Relaxed point defects in HfNbB4 (Cmcm)

Each is one defect in a periodic cell, named by the atoms that it adds and removes. Nearby atoms may have rearranged, and its site needn't be the most stable one. Unless it was free, the lattice is the bulk crystal's, which may come from another functional.

One interstitial H atom (B32HHf8Nb8), relaxed in r2SCAN with the lattice free:
49
Lattice="0.0023 -6.2417 -5.4083 -0.0006 -6.2433 5.4102 -6.8171 0.0034 -16.2259" pbc="T T T"
Hf -6.807 -5.46 -20.301
Nb -6.803 -10.156 -17.6
Hf -6.803 -7.053 -17.618
Nb -6.796 -3.866 -17.628
B -5.047 -5.468 -16.697
B -5.105 -7.016 -15.802
Nb -6.803 -8.566 -14.904
Hf -6.803 -5.462 -14.861
Nb -6.807 -2.333 -14.899
B -5.095 -10.14 -13.994
B -5.101 -7.018 -13.992
B -5.096 -3.9 -13.991
B -5.099 -8.582 -13.097
B -5.099 -5.463 -13.091
B -5.097 -2.344 -13.097
Hf -6.807 -7.019 -12.187
Nb -3.393 -7.036 -12.193
B -5.098 -8.582 -11.287
B -5.102 -5.463 -11.285
B -5.098 -2.344 -11.289
B -5.096 -10.144 -10.391
B -5.104 -7.02 -10.389
B -5.102 -3.899 -10.39
Hf -3.399 -8.583 -9.488
Nb -3.398 -5.451 -9.481
Hf -3.402 -2.339 -9.489
B -5.101 -7.021 -8.584
B -1.693 -7.025 -8.58
B -5.105 -5.465 -7.685
B -1.696 -5.465 -7.682
Hf -3.398 -10.141 -6.783
Nb -3.396 -7.034 -6.78
Hf -3.397 -3.902 -6.783
B -1.699 -8.58 -5.877
B -1.69 -5.465 -5.879
B -1.7 -2.348 -5.879
B -1.727 -10.124 -4.968
B -1.692 -7.021 -4.984
B -1.696 -3.901 -4.984
Nb -3.396 -5.456 -4.075
B -1.699 -10.139 -3.169
B -1.693 -7.023 -3.18
B -1.699 -3.898 -3.182
B -1.701 -8.587 -2.278
B -1.722 -5.467 -2.303
B -1.699 -2.345 -2.28
B -1.741 -5.469 -0.464
H -0.34 -5.413 -0.502
B -1.716 -7.041 0.44
